Relaxed crystal structures

Sc3NiSi3 (C2/m), relaxed in r2SCAN:
{"group": "C2/m", "cell": {"a": 9.789, "b": 3.975, "c": 12.787, "beta": 110.3}, "sites": [["Sc", "4i", 0.0263, 0, 0.3795], ["Sc", "4i", 0.1002, 0, 0.9209], ["Sc", "4i", 0.2431, 0, 0.2266], ["Ni", "4i", 0.2555, 0, 0.5954], ["Si", "4i", 0.3664, 0, 0.4546], ["Si", "4i", 0.382, 0, 0.924], ["Si", "4i", 0.4596, 0, 0.7627]]}

Sc3RuSi3 (C2/m), relaxed in r2SCAN:
{"group": "C2/m", "cell": {"a": 10, "b": 4.038, "c": 12.901, "beta": 110.47}, "sites": [["Sc", "4i", 0.0194, 0, 0.3744], ["Sc", "4i", 0.1011, 0, 0.9211], ["Sc", "4i", 0.2415, 0, 0.2264], ["Ru", "4i", 0.2536, 0, 0.5888], ["Si", "4i", 0.3686, 0, 0.4552], ["Si", "4i", 0.3834, 0, 0.926], ["Si", "4i", 0.4571, 0, 0.7644]]}

Sc3CuGe3 (C2/m), relaxed in r2SCAN:
{"group": "C2/m", "cell": {"a": 10.046, "b": 4.044, "c": 13.106, "beta": 109.95}, "sites": [["Sc", "4i", 0.0289, 0, 0.38], ["Sc", "4i", 0.0995, 0, 0.923], ["Sc", "4i", 0.2391, 0, 0.2241], ["Cu", "4i", 0.2628, 0, 0.6047], ["Ge", "4i", 0.3657, 0, 0.4506], ["Ge", "4i", 0.373, 0, 0.9239], ["Ge", "4i", 0.4751, 0, 0.7672]]}

Sc3Ni3Zn (Cmcm), relaxed in r2SCAN:
{"group": "Cmcm", "cell": {"a": 4.033, "b": 9.132, "c": 12.127}, "sites": [["Sc", "4c", 0, 0.0191, 0.25], ["Sc", "8f", 0, 0.301, 0.1047], ["Ni", "4c", 0, 0.7347, 0.25], ["Ni", "8f", 0, 0.4102, 0.592], ["Zn", "4a", 0, 0, 0]]}

Sc3ZrN3 (C2/m), relaxed in r2SCAN:
{"group": "C2/m", "cell": {"a": 10.66, "b": 3.229, "c": 11.093, "beta": 100.65}, "sites": [["Sc", "4i", 0.3747, 0, 0.0588], ["Zr", "4i", 0.133, 0, 0.1822], ["Sc", "4i", 0.8662, 0, 0.3196], ["Sc", "4i", 0.6253, 0, 0.4427], ["N", "2a", 0, 0, 0], ["N", "2c", 0, 0, 0.5], ["N", "4i", 0.7506, 0, 0.1264], ["N", "4i", 0.2507, 0, 0.3747]]}
